Relaxed surfaces of WTa35N18 (Cm)

Miller indices refer to the conventional cell with roughly a = 15.7 Å, b = 9.1 Å, c = 9.8 Å, beta = 90.1°. A slab's termination, or an adsorbate's site, needn't be the most stable one. Unless it was free, the lattice is the bulk crystal's, which may come from another functional.

A (310) slab (54 N, 105 Ta and 3 W atoms), relaxed in PBEsol with the first 54 atoms held:
162
Lattice="9.8182 0 0 0.0094 15.7807 0 0 0 27.0763" pbc="T T F"
Ta 3.683 0.886 12.022
Ta 8.584 0.885 12.033
N 4.902 2.635 12.025
N 9.806 2.637 12.021
Ta 1.185 4.405 12.031
Ta 6.12 4.384 12.028
Ta 8.608 6.138 12.039
Ta 3.672 6.154 12.023
N 0.008 7.886 12.04
N 4.897 7.898 12.02
Ta 1.214 9.635 12.022
Ta 6.115 9.645 12.03
Ta 3.68 11.409 12.022
Ta 8.604 11.403 12.027
N 4.9 13.155 12.025
N 9.821 13.16 12.016
Ta 1.211 14.91 12.005
Ta 6.117 14.904 12.03
N 2.431 0.008 13.534
Ta 1.194 1.764 13.534
Ta 6.109 1.758 13.544
Ta 3.683 3.512 13.537
Ta 8.584 3.502 13.544
N 2.436 5.28 13.535
N 7.349 5.266 13.547
W 1.224 7.04 13.506
Ta 6.103 7.017 13.546
Ta 3.672 8.767 13.531
N 2.441 10.523 13.547
N 7.36 10.522 13.54
Ta 1.21 12.282 13.537
Ta 6.112 12.278 13.545
Ta 3.68 14.031 13.536
Ta 8.604 14.03 13.543
N 7.348 0.001 13.551
Ta 8.608 8.761 13.553
N 2.436 7.895 15.044
Ta 3.679 0.885 15.055
Ta 8.592 0.878 15.068
N 2.431 2.642 15.055
N 7.348 2.631 15.069
Ta 1.201 4.406 15.05
Ta 6.108 4.386 15.067
Ta 3.684 6.144 15.058
Ta 8.587 6.144 15.059
N 7.349 7.892 15.062
Ta 1.185 9.635 15.05
Ta 6.12 9.648 15.066
Ta 3.69 11.403 15.061
Ta 8.588 11.399 15.067
N 2.441 13.154 15.065
N 7.36 13.16 15.063
Ta 1.214 14.919 15.072
Ta 6.115 14.907 15.067
N 4.894 0.005 7.467
N 4.901 5.262 7.475
N 9.811 5.258 7.473
N 4.902 10.522 7.472
N 9.82 10.537 7.475
N 0.02 15.776 7.491
Ta 1.075 1.684 7.638
Ta 5.97 1.691 7.628
Ta 3.834 3.564 7.639
Ta 8.747 3.561 7.633
Ta 1.059 6.956 7.63
Ta 5.971 6.957 7.633
Ta 3.833 8.828 7.628
Ta 8.747 8.834 7.632
Ta 1.076 12.24 7.631
Ta 5.973 12.215 7.632
Ta 3.826 14.095 7.626
Ta 8.779 14.082 7.672
Ta 3.673 11.431 8.945
W 1.227 14.865 8.941
Ta 3.663 0.897 8.954
Ta 8.596 0.9 8.968
N 2.444 2.627 8.965
N 7.356 2.624 8.953
Ta 1.224 4.359 8.955
Ta 6.133 4.36 8.954
Ta 3.672 6.163 8.955
Ta 8.589 6.167 8.96
N 2.445 7.893 8.954
N 7.359 7.893 8.958
Ta 1.223 9.625 8.952
Ta 6.132 9.622 8.956
Ta 8.585 11.42 8.954
N 2.455 13.176 8.963
N 7.35 13.151 8.956
Ta 6.127 14.881 8.956
N 2.437 0.004 10.509
N 7.348 0.005 10.521
Ta 1.21 1.735 10.51
Ta 6.129 1.748 10.512
Ta 3.667 3.519 10.516
Ta 8.572 3.517 10.517
N 2.44 5.264 10.526
N 7.359 5.267 10.524
Ta 1.233 7.019 10.526
Ta 6.135 7.008 10.518
Ta 3.672 8.784 10.507
Ta 8.582 8.778 10.517
N 2.444 10.532 10.514
N 7.36 10.521 10.524
Ta 1.225 12.277 10.502
Ta 6.135 12.266 10.518
Ta 3.676 14.045 10.51
Ta 8.571 14.04 10.519
N 4.894 0.005 16.588
Ta 1.213 1.756 16.578
Ta 6.115 1.76 16.589
Ta 3.667 3.508 16.581
Ta 8.584 3.509 16.584
N 4.891 5.266 16.587
N 9.812 5.27 16.578
Ta 1.213 7.026 16.569
Ta 6.116 7.022 16.589
Ta 3.675 8.771 16.583
Ta 8.575 8.775 16.595
N 4.902 10.526 16.588
N 9.807 10.53 16.589
Ta 1.197 12.299 16.592
Ta 6.128 12.281 16.588
Ta 3.674 14.036 16.582
Ta 8.592 14.026 16.586
N 0.012 15.778 16.599
Ta 3.71 0.901 18.134
Ta 8.628 0.914 18.124
Ta 1.166 4.357 18.133
Ta 6.07 4.358 18.142
Ta 3.71 6.171 18.137
Ta 8.628 6.169 18.134
N 2.432 7.896 18.144
Ta 1.162 9.623 18.138
Ta 6.077 9.622 18.144
Ta 3.716 11.429 18.134
N 2.433 13.175 18.13
W 1.161 14.885 18.123
Ta 6.083 14.877 18.144
N 2.436 2.628 18.15
N 7.346 2.635 18.151
N 7.35 7.893 18.157
Ta 8.626 11.432 18.152
N 7.359 13.16 18.167
Ta 1.169 1.582 19.428
Ta 3.7 3.657 19.444
Ta 8.611 3.666 19.445
Ta 1.177 6.864 19.443
Ta 6.086 6.863 19.448
Ta 3.7 8.926 19.438
Ta 1.193 12.144 19.445
Ta 6.081 12.123 19.444
Ta 3.698 14.174 19.439
Ta 8.69 14.207 19.399
Ta 6.096 1.594 19.45
Ta 8.611 8.924 19.454
N 2.439 5.26 19.626
N 7.352 5.265 19.628
N 2.434 10.529 19.627
N 7.354 10.529 19.642
N 2.441 15.766 19.614
N 7.368 15.776 19.624

A (001) slab (36 N, 70 Ta and 2 W atoms), relaxed in PBEsol with the first 57 atoms held:
108
Lattice="9.1118 0 0 4.5559 7.8884 0 0 0 34.5534" pbc="T T F"
N 9.112 0.013 12.356
N 4.556 2.636 12.356
N 9.112 5.266 12.364
Ta 1.518 0.879 13.573
Ta 4.556 0.883 13.57
Ta 7.594 0.879 13.573
Ta 3.038 3.508 13.572
Ta 6.074 3.508 13.572
Ta 9.112 3.513 13.573
Ta 4.556 6.141 13.564
Ta 7.595 6.139 13.581
Ta 10.629 6.139 13.581
N 3.033 0.01 14.819
N 6.079 0.01 14.819
N 7.594 2.631 14.814
N 10.63 2.631 14.814
N 6.072 5.266 14.811
N 12.151 5.266 14.811
Ta 7.601 4.389 16.047
Ta 10.623 4.389 16.047
Ta 9.112 7.016 16.048
Ta 3.039 1.763 16.061
Ta 6.073 1.763 16.061
Ta 9.112 1.757 16.059
Ta 4.556 4.397 16.051
Ta 6.07 7.009 16.068
Ta 12.153 7.009 16.068
N 4.556 2.653 17.277
N 9.112 5.276 17.268
N 4.556 7.883 17.285
Ta 1.505 0.886 18.49
Ta 4.556 0.898 18.487
Ta 7.606 0.886 18.49
Ta 3.046 3.538 18.484
Ta 6.066 3.538 18.484
Ta 9.112 3.531 18.476
W 4.556 6.193 18.503
Ta 7.575 6.152 18.464
Ta 10.648 6.152 18.464
N 3.037 0.011 19.718
N 6.075 0.011 19.718
N 7.591 2.654 19.714
N 10.632 2.654 19.714
N 6.066 5.289 19.716
N 12.158 5.289 19.716
Ta 3.042 1.776 20.955
Ta 6.07 1.776 20.955
Ta 9.112 1.777 20.964
Ta 4.556 4.403 20.965
Ta 7.596 4.405 20.965
Ta 10.628 4.405 20.965
Ta 6.065 7.037 20.951
Ta 9.112 7.03 20.968
Ta 12.159 7.037 20.951
N 9.112 0.024 22.175
N 4.556 2.648 22.174
N 9.112 5.278 22.182
N 4.556 2.651 7.712
N 9.112 5.288 7.67
Ta 7.602 6.124 8.649
Ta 10.622 6.124 8.649
Ta 1.453 0.835 8.748
Ta 7.659 0.835 8.748
Ta 4.556 0.922 8.715
Ta 3.071 3.52 8.725
Ta 6.041 3.52 8.725
Ta 9.112 3.546 8.654
W 4.556 6.287 8.852
N 3.035 0.004 9.915
N 6.077 0.004 9.915
N 7.594 2.641 9.909
N 10.629 2.641 9.909
N 6.075 5.276 9.922
N 12.149 5.276 9.922
Ta 3.048 1.772 11.128
Ta 6.064 1.772 11.128
Ta 9.112 1.756 11.132
Ta 4.556 4.385 11.141
Ta 7.604 4.396 11.127
Ta 10.619 4.396 11.127
Ta 6.066 7.032 11.135
Ta 9.112 7.01 11.125
Ta 12.157 7.032 11.135
Ta 1.511 0.889 23.404
Ta 4.556 0.902 23.387
Ta 7.601 0.889 23.404
Ta 3.043 3.519 23.39
Ta 6.068 3.519 23.39
Ta 9.112 3.533 23.401
Ta 7.602 6.148 23.407
Ta 10.621 6.148 23.407
Ta 4.556 6.162 23.401
N 3.04 0.019 24.619
N 6.072 0.019 24.619
N 7.591 2.649 24.618
N 10.632 2.649 24.618
N 6.074 5.274 24.618
N 12.15 5.274 24.618
Ta 3.074 1.791 25.781
Ta 6.038 1.791 25.781
Ta 4.556 4.361 25.783
Ta 7.632 4.423 25.8
Ta 10.591 4.423 25.8
Ta 9.112 6.984 25.801
Ta 9.112 1.746 25.865
Ta 6.051 7.043 25.867
Ta 12.172 7.043 25.867
N 9.112 0.018 26.858

A (201) slab (36 N, 70 Ta and 2 W atoms), relaxed in PBEsol with the first 41 atoms held:
108
Lattice="9.1118 0 0 4.5559 12.6019 0 0 0 26.777" pbc="T T F"
Ta 4.556 9.685 11.129
Ta 7.594 9.681 11.132
Ta 10.629 9.681 11.132
N 7.593 4.62 11.564
N 10.631 4.62 11.564
Ta 6.067 12.161 11.998
Ta 9.112 12.169 11.994
Ta 12.157 12.161 11.998
N 9.112 1.067 12.072
Ta 1.536 2.548 12.139
Ta 7.575 2.548 12.139
W 4.556 2.604 12.132
N 6.074 10.098 12.594
N 12.149 10.098 12.594
Ta 3.047 5.04 13.008
Ta 6.065 5.04 13.008
Ta 9.112 5.049 13.025
N 4.556 6.542 13.093
Ta 3.038 8.033 13.181
Ta 6.074 8.033 13.181
Ta 9.112 8.033 13.177
N 3.046 2.982 13.596
N 6.066 2.982 13.596
Ta 4.556 10.52 14.055
Ta 7.595 10.526 14.052
Ta 10.628 10.526 14.052
N 9.112 12.031 14.121
Ta 3.046 0.924 14.188
Ta 6.066 0.924 14.188
Ta 9.112 0.914 14.189
N 7.588 8.459 14.639
N 10.635 8.459 14.639
Ta 1.516 3.4 15.068
Ta 4.556 3.4 15.069
Ta 7.596 3.4 15.068
N 9.112 4.896 15.151
Ta 4.556 6.38 15.222
Ta 7.595 6.392 15.234
Ta 10.629 6.392 15.234
N 1.521 1.329 15.648
N 7.591 1.329 15.648
N 7.541 7.858 7.649
N 10.682 7.858 7.649
N 9.112 4.392 7.834
Ta 4.556 3.096 8.014
Ta 1.539 2.826 8.126
Ta 7.573 2.826 8.126
Ta 4.556 5.718 8.141
Ta 7.598 5.924 8.144
Ta 10.625 5.924 8.144
N 1.556 0.848 8.516
N 7.556 0.848 8.516
Ta 9.112 8.357 8.819
N 4.556 9.945 8.845
Ta 6.083 8.392 8.917
Ta 12.141 8.392 8.917
Ta 9.112 11.184 9.192
Ta 6.046 11.484 9.161
Ta 12.177 11.484 9.161
N 3.053 6.322 9.514
N 6.059 6.322 9.514
Ta 3.079 1.207 9.952
Ta 6.033 1.207 9.952
Ta 9.112 1.167 9.955
N 4.556 2.732 10.068
Ta 3.037 4.215 10.146
Ta 6.075 4.215 10.146
Ta 9.112 4.235 10.104
N 7.592 11.757 10.542
N 10.631 11.757 10.542
Ta 4.556 6.705 10.968
Ta 7.59 6.702 10.979
Ta 10.633 6.702 10.979
N 9.112 8.187 11.018
Ta 9.112 8.84 16.12
Ta 6.085 8.889 16.115
Ta 12.138 8.889 16.115
N 4.556 10.384 16.183
Ta 6.086 11.864 16.226
Ta 12.138 11.864 16.226
Ta 9.112 11.853 16.251
N 3.063 6.791 16.718
N 6.049 6.791 16.718
Ta 3.036 1.716 17.082
Ta 6.075 1.716 17.082
Ta 9.112 1.705 17.123
N 4.556 3.187 17.165
Ta 3.082 4.737 17.294
Ta 6.03 4.737 17.294
Ta 9.112 4.767 17.28
N 7.595 12.209 17.723
N 10.629 12.209 17.723
Ta 7.641 7.066 18.067
Ta 10.583 7.066 18.067
Ta 4.556 7.598 18.073
Ta 7.587 10.137 18.234
Ta 10.636 10.137 18.234
W 4.556 10.367 18.23
N 9.112 8.599 18.402
N 7.541 5.08 18.718
N 10.683 5.08 18.718
Ta 1.46 0.042 19.02
Ta 7.652 0.042 19.02
Ta 4.556 0.09 19.087
Ta 1.546 3.096 19.123
Ta 7.566 3.096 19.123
Ta 4.556 2.777 19.21
N 9.112 1.57 19.4

A (112) slab (54 N, 105 Ta and 3 W atoms), relaxed in PBEsol with the first 54 atoms held:
162
Lattice="9.1095 0 0 -0.0056 18.5906 0 0 0 26.8338" pbc="T T F"
N 1.512 1.659 11.628
N 7.584 1.666 11.633
N 3.028 10.951 11.628
N 6.053 10.964 11.617
Ta 0.004 3.064 12.234
Ta 3.024 3.059 12.217
Ta 6.063 3.062 12.228
Ta 1.498 12.35 12.215
Ta 4.54 12.36 12.203
Ta 7.575 12.358 12.221
N 0.005 5.192 12.345
N 4.536 14.487 12.322
Ta 3.014 7.3 12.422
Ta 6.052 7.323 12.422
Ta 9.095 7.314 12.443
Ta 1.505 16.616 12.43
Ta 4.545 16.614 12.431
Ta 7.581 16.621 12.437
N 1.509 8.717 13.017
N 7.572 8.723 13.009
N 3.028 18.013 13.022
N 6.055 18.017 13.026
Ta 1.508 0.815 13.609
Ta 4.546 0.831 13.615
Ta 7.586 0.821 13.607
Ta 3.022 10.125 13.614
Ta 6.053 10.123 13.611
Ta 9.093 10.124 13.599
N 4.534 2.966 13.719
N 9.095 12.251 13.711
W 1.468 5.117 13.825
Ta 4.522 5.09 13.819
Ta 7.589 5.1 13.82
Ta 3.027 14.381 13.82
Ta 6.06 14.377 13.812
Ta 9.099 14.38 13.82
N 3.006 6.485 14.403
N 6.051 6.486 14.4
N 1.51 15.78 14.411
N 7.576 15.779 14.408
Ta 1.492 7.878 14.991
Ta 4.537 7.893 14.997
Ta 7.571 7.892 14.997
Ta 3.025 17.183 15.005
Ta 6.066 17.182 15.016
Ta 9.1 17.184 14.99
N 9.093 0.726 15.102
N 4.539 10.022 15.107
Ta 3.012 2.87 15.2
Ta 6.054 2.86 15.21
Ta 9.103 2.859 15.184
Ta 1.504 12.148 15.206
Ta 7.581 12.147 15.208
Ta 4.542 12.151 15.217
N 2.961 8.707 7.625
N 6.106 8.709 7.623
N 1.552 17.986 7.627
N 7.53 17.991 7.631
Ta 9.103 0.511 8.094
Ta 4.538 9.821 8.087
Ta 3.043 0.503 8.203
Ta 6.053 0.511 8.204
N 9.103 2.629 8.206
Ta 1.487 9.827 8.193
Ta 7.562 9.841 8.217
N 4.567 11.911 8.214
Ta -0.001 4.651 8.42
Ta 6.066 4.761 8.448
Ta 4.561 13.93 8.444
Ta 1.505 14.025 8.437
Ta 7.6 14.049 8.449
Ta 3.031 4.767 8.451
N 3.044 15.406 8.742
N 6.042 15.423 8.749
N 1.481 6.14 8.765
N 7.613 6.134 8.753
Ta 3.025 7.543 9.334
Ta 6.053 7.529 9.327
Ta 1.498 16.82 9.334
Ta 7.572 16.83 9.344
Ta 9.096 7.492 9.441
Ta 4.536 16.776 9.424
N 4.548 0.377 9.648
Ta 1.549 2.467 9.626
Ta 7.551 2.469 9.631
N 9.085 9.681 9.644
W 6.099 11.749 9.631
Ta 2.999 11.764 9.631
Ta 4.549 2.522 9.709
Ta 9.085 11.815 9.728
N 3.034 3.905 10.308
N 6.064 3.904 10.312
N 1.498 13.196 10.304
N 7.563 13.185 10.301
Ta 7.592 5.282 10.839
Ta 4.55 5.351 10.825
Ta 3.024 14.577 10.834
Ta 6.05 14.563 10.832
Ta 9.094 14.647 10.83
Ta 1.516 5.283 10.855
N 4.538 7.454 10.896
N 9.095 16.746 10.904
Ta 9.104 0.263 11.02
Ta 4.552 9.564 10.994
Ta 3.035 0.252 11.058
Ta 6.063 0.251 11.057
Ta 1.499 9.55 11.057
Ta 7.573 9.555 11.058
N 1.484 4.264 15.798
N 7.588 4.251 15.812
N 3.03 13.547 15.814
N 6.055 13.548 15.811
Ta 3.038 5.653 16.373
Ta 6.026 5.651 16.368
Ta 9.091 5.662 16.418
Ta 1.486 14.949 16.375
Ta 7.608 14.946 16.37
Ta 4.541 14.953 16.428
N 9.087 7.766 16.504
N 4.555 17.058 16.517
Ta 1.493 0.636 16.59
Ta 4.534 0.577 16.599
Ta 7.584 0.629 16.598
Ta 3.034 9.933 16.606
Ta 6.048 9.935 16.602
Ta 9.096 9.87 16.601
N 3.037 2.018 17.116
N 6.032 2.008 17.141
N 1.485 11.316 17.13
N 7.601 11.313 17.13
Ta 1.524 3.427 17.788
Ta 4.539 3.431 17.751
Ta 7.526 3.428 17.793
Ta 2.991 12.731 17.799
Ta 6.103 12.734 17.796
Ta 9.098 12.735 17.755
N 4.531 5.555 17.912
N 9.097 14.859 17.937
Ta 1.533 7.715 18.014
Ta 4.536 7.749 18.034
Ta 7.542 7.706 18.013
Ta 3.037 17.047 18.037
W 6.114 16.992 17.958
Ta -0.001 17.055 18.009
N 3.024 9.093 18.722
N 6.055 9.087 18.718
N 7.57 18.334 18.704
N 1.51 18.406 18.705
Ta 6 1.068 18.973
Ta 2.996 1.234 19.01
Ta 9.062 1.253 18.997
Ta 1.501 10.474 18.997
Ta 7.588 10.463 18.993
Ta 4.546 10.566 19.01
Ta 2.79 5.512 19.09
Ta 6.268 5.514 19.095
Ta 1.762 14.846 19.078
Ta 7.326 14.885 19.075
N 9.082 3.277 19.198
N 4.547 12.601 19.2
Ta 9.087 5.337 19.291
Ta 4.56 14.675 19.274

A (10-1) slab (54 N, 105 Ta and 3 W atoms), relaxed in PBEsol with the first 58 atoms held:
162
Lattice="9.1118 0 0 0 18.5724 0 0 0 27.4217" pbc="T T F"
N 3.037 1.296 11.631
N 6.075 1.296 11.631
N 1.523 10.583 11.62
N 7.588 10.583 11.62
Ta 0 9.183 12.219
Ta 3.038 9.187 12.219
Ta 6.074 9.187 12.219
Ta 1.505 18.476 12.211
Ta 4.556 18.465 12.208
Ta 7.606 18.476 12.211
N 0 7.052 12.323
N 4.556 16.335 12.307
Ta 0 4.923 12.421
Ta 3.04 4.921 12.421
Ta 6.072 4.921 12.421
Ta 1.511 14.212 12.434
Ta 4.556 14.207 12.426
Ta 7.601 14.212 12.434
N 1.51 3.51 13.013
N 7.602 3.51 13.013
N 3.04 12.813 13.019
N 6.072 12.813 13.019
W 0 2.102 13.565
Ta 3.02 2.116 13.619
Ta 6.092 2.116 13.619
Ta 1.517 11.422 13.601
Ta 4.556 11.412 13.615
Ta 7.595 11.422 13.601
N 0 0.024 13.705
N 4.556 9.279 13.709
Ta 1.514 7.148 13.818
Ta 7.598 7.148 13.818
Ta 4.556 7.151 13.811
Ta 3.039 16.448 13.81
Ta 6.073 16.448 13.81
Ta 0 16.452 13.815
N 3.035 5.746 14.407
N 6.076 5.746 14.407
N 1.518 15.052 14.41
N 7.594 15.052 14.41
Ta 1.51 4.345 14.985
Ta 4.556 4.348 14.995
Ta 7.602 4.345 14.985
Ta 0 13.647 14.996
Ta 3.038 13.651 15
Ta 6.074 13.651 15
N 4.556 2.227 15.098
N 0 11.52 15.096
Ta 1.515 0.122 15.2
Ta 4.556 0.105 15.213
Ta 7.597 0.122 15.2
Ta 0 9.391 15.2
Ta 3.047 9.375 15.211
Ta 6.065 9.375 15.211
N 1.519 7.992 15.802
N 7.593 7.992 15.802
N 3.033 17.279 15.79
N 6.079 17.279 15.79
N 3.057 3.543 7.622
N 7.603 12.852 7.633
Ta 4.599 2.377 8.137
Ta 0.032 11.681 8.141
N 4.54 0.308 8.21
Ta 1.535 2.477 8.189
N 9.086 9.619 8.202
Ta 6.06 11.809 8.184
Ta 7.489 2.524 8.273
Ta 2.941 11.833 8.264
Ta 3.036 7.504 8.427
Ta 6.051 7.477 8.449
Ta 9.093 7.596 8.422
Ta 1.504 16.742 8.449
Ta 7.599 16.752 8.436
Ta 4.544 16.855 8.408
N 1.506 6.13 8.719
N 7.604 6.097 8.718
N 3.063 15.36 8.721
N 6.049 15.384 8.727
Ta 3.083 4.724 9.301
Ta 7.609 14 9.339
Ta 6.147 4.707 9.443
Ta 0.031 4.764 9.399
W 4.586 14.05 9.423
Ta 1.612 13.987 9.463
Ta 3 0.49 9.628
Ta 6.121 0.467 9.619
N 9.097 2.576 9.588
Ta 1.562 9.773 9.613
Ta 7.545 9.799 9.624
N 4.534 11.917 9.599
Ta 9.101 0.446 9.678
Ta 4.542 9.758 9.677
N 3.052 8.346 10.298
N 6.059 8.357 10.296
N 1.509 17.622 10.296
N 7.606 17.61 10.299
Ta 4.558 6.905 10.829
Ta 1.517 6.957 10.822
Ta 7.607 6.985 10.825
Ta 0.004 16.182 10.839
Ta 6.064 16.233 10.814
Ta 3.06 16.26 10.819
N 4.552 4.798 10.91
N 9.11 14.081 10.916
Ta 1.505 2.695 11.038
Ta 4.553 2.69 11.012
Ta 0 11.979 11.022
Ta 6.07 12.008 11.033
Ta 7.617 2.682 11.068
Ta 3.053 11.993 11.065
Ta 6.056 6.593 16.35
Ta 0.003 6.592 16.404
Ta 3.048 6.579 16.379
Ta 1.5 15.881 16.356
Ta 4.556 15.88 16.409
Ta 7.6 15.868 16.388
N 0.004 4.488 16.497
N 4.56 13.775 16.511
Ta 3.045 2.335 16.61
Ta 6.055 2.308 16.603
Ta 9.109 2.39 16.598
Ta 1.504 11.586 16.593
Ta 7.595 11.611 16.599
Ta 4.551 11.672 16.593
N 7.604 0.941 17.126
N 1.505 0.953 17.123
N 3.063 10.208 17.128
N 6.048 10.22 17.127
W 4.564 8.805 17.675
Ta 0.013 18.114 17.731
N 4.574 6.729 17.807
Ta 1.572 8.781 17.798
Ta 7.529 8.801 17.808
N 0.016 15.982 17.831
Ta 2.991 18.098 17.8
Ta 6.114 18.072 17.789
Ta 4.528 4.528 18.025
Ta 7.525 4.579 17.977
Ta 9.083 13.798 18.025
Ta 2.967 13.852 17.983
Ta 1.481 4.574 18.108
Ta 6.038 13.842 18.116
N 3.052 3.169 18.707
N 6.068 3.194 18.708
N 7.598 12.434 18.708
N 1.516 12.462 18.708
Ta 4.572 1.7 19.011
Ta 1.512 1.799 18.992
Ta 7.615 1.806 18.979
Ta 0.014 10.973 18.998
Ta 3.076 11.075 18.975
Ta 6.048 11.061 18.989
Ta 1.625 16.043 19.148
Ta 3.046 6.837 19.231
Ta 6.15 6.784 19.153
N 0.017 8.953 19.202
Ta 7.581 16.091 19.237
N 4.574 18.251 19.212
Ta 9.062 6.893 19.283
Ta 4.517 16.187 19.281
N 1.52 5.766 19.784
N 6.061 15.025 19.798

A (11-2) slab (54 N, 105 Ta and 3 W atoms), relaxed in PBEsol with the first 70 atoms held:
162
Lattice="9.1095 0 0 -0.0147 18.5807 0 0 0 27.4096" pbc="T T F"
Ta 7.586 7.543 11.367
Ta 1.516 7.552 11.36
Ta 4.567 7.557 11.355
Ta -0.012 16.819 11.369
Ta 3.024 16.836 11.362
Ta 6.056 16.833 11.372
N 1.525 5.406 11.494
N 7.592 5.404 11.496
N 3.011 14.69 11.497
N 6.056 14.686 11.497
Ta 1.52 3.26 11.619
Ta 4.561 3.262 11.621
Ta 7.597 3.264 11.612
Ta 6.057 12.542 11.621
Ta -0.009 12.565 11.619
Ta 3.019 12.552 11.641
N 0.003 1.877 12.182
N 4.546 11.163 12.185
Ta -0.001 9.782 12.748
Ta 1.517 0.489 12.753
Ta 4.556 0.479 12.757
Ta 7.595 0.491 12.75
Ta 3.039 9.779 12.761
Ta 6.07 9.783 12.765
N 3.037 7.635 12.875
N 6.075 7.634 12.883
N 1.501 16.91 12.879
N 7.586 16.925 12.887
Ta 0.006 5.495 13.011
Ta 3.043 5.494 13.01
Ta 6.076 5.489 13.017
W 1.474 14.775 12.979
Ta 4.528 14.782 13.007
Ta 7.595 14.779 12.997
N 4.552 4.103 13.577
N 0.01 13.414 13.567
Ta 0 2.718 14.14
Ta 3.034 2.719 14.142
Ta 1.524 12.029 14.138
Ta 4.559 12.005 14.148
Ta 7.593 12.018 14.142
Ta 6.064 2.719 14.157
N 3.035 0.569 14.275
N 6.082 0.578 14.276
N 1.513 9.875 14.269
N 7.596 9.873 14.274
Ta 1.52 7.725 14.401
Ta 4.557 7.733 14.393
Ta 7.597 7.727 14.4
Ta -0.001 16.992 14.405
Ta 3.018 17.002 14.388
Ta 6.059 17.015 14.393
N 0.001 6.338 14.969
N 4.539 15.63 14.956
Ta 4.555 4.937 15.538
Ta 1.513 4.952 15.541
Ta 7.591 4.954 15.531
Ta 3.029 14.242 15.536
Ta 0.01 14.255 15.524
Ta 6.068 14.251 15.529
N 1.514 2.804 15.667
N 7.578 2.808 15.667
N 3.035 12.103 15.665
N 6.078 12.105 15.663
Ta 1.515 0.66 15.79
Ta 4.558 0.683 15.789
Ta 7.586 0.67 15.811
Ta 0.004 9.961 15.79
Ta 3.04 9.963 15.781
Ta 6.073 9.959 15.788
Ta 4.57 5.99 7.563
Ta 1.543 5.858 7.7
Ta 7.527 5.915 7.74
N 9.094 4.366 7.932
N 4.554 13.371 8.188
Ta 4.558 3.43 8.577
N 1.579 0.941 8.726
N 7.537 0.941 8.728
Ta 1.503 3.009 8.693
Ta 7.611 3.009 8.694
N 3.021 10.211 8.744
N 6.098 10.16 8.732
Ta 2.98 12.249 8.68
Ta 6.111 12.217 8.677
Ta -0.011 12.445 8.736
Ta 3.002 8.159 8.838
Ta 0.019 7.854 8.876
W 6.128 8.151 8.946
Ta 4.566 17.186 9.033
Ta 1.512 17.527 9.018
Ta 7.564 17.525 9.007
N 9.095 16.017 9.263
N 4.567 6.77 9.444
Ta 4.552 14.515 9.883
Ta 0 5.232 10
Ta 6.071 5.344 10.01
Ta 3.034 5.354 9.99
Ta 1.452 14.621 10.006
Ta 7.623 14.619 9.987
N 3.054 3.184 10.097
N 6.058 3.177 10.097
Ta 0.002 1.096 10.199
Ta 3.079 1.058 10.212
Ta 6.034 1.052 10.211
Ta 1.467 10.286 10.159
Ta 4.56 10.335 10.222
Ta 7.638 10.272 10.158
N 1.502 12.449 10.161
N 7.59 12.437 10.157
N -0.007 8.895 10.808
N 4.54 18.212 10.841
N 4.555 8.597 16.339
N -0.013 17.858 16.343
Ta 3.054 7.185 16.923
Ta 6.055 7.185 16.923
Ta 1.516 16.486 16.923
Ta 4.547 16.482 16.907
Ta 7.582 16.48 16.916
N 6.066 5.043 17.044
N 3.044 5.056 17.05
Ta 0 7.138 16.962
W 6.078 2.897 17.149
N 1.513 14.33 17.064
N 7.593 14.329 17.053
Ta 3.032 2.897 17.15
Ta 9.099 2.938 17.175
Ta 1.525 12.187 17.183
Ta 4.557 12.18 17.192
Ta 7.587 12.19 17.18
N 4.58 1.568 17.702
N 0 10.795 17.731
Ta 0.012 0.065 18.305
Ta 6.043 0.143 18.313
Ta 3.101 0.151 18.337
Ta 1.53 9.319 18.312
Ta 7.579 9.321 18.311
Ta 4.552 9.493 18.343
Ta 7.631 5.17 18.445
N 1.56 7.263 18.38
N 7.549 7.256 18.372
N 3.025 16.602 18.407
N 6.075 16.598 18.403
Ta 4.564 4.957 18.529
Ta 1.484 5.184 18.457
Ta 3.081 14.446 18.548
Ta 6.026 14.445 18.545
Ta -0.002 14.465 18.605
N -0.004 3.826 19.258
N 4.554 13.084 19.261
Ta 1.547 2.275 19.504
Ta 7.562 2.256 19.489
Ta 4.597 2.528 19.54
Ta -0.004 11.851 19.526
N 3.007 9.744 19.597
N 6.1 9.741 19.595
Ta 2.951 11.671 19.583
Ta 6.157 11.668 19.581
N 1.538 0.262 19.774
N 7.591 0.256 19.78
Ta 4.554 16.582 19.814
Ta 1.533 16.814 19.846
Ta 7.569 16.813 19.846
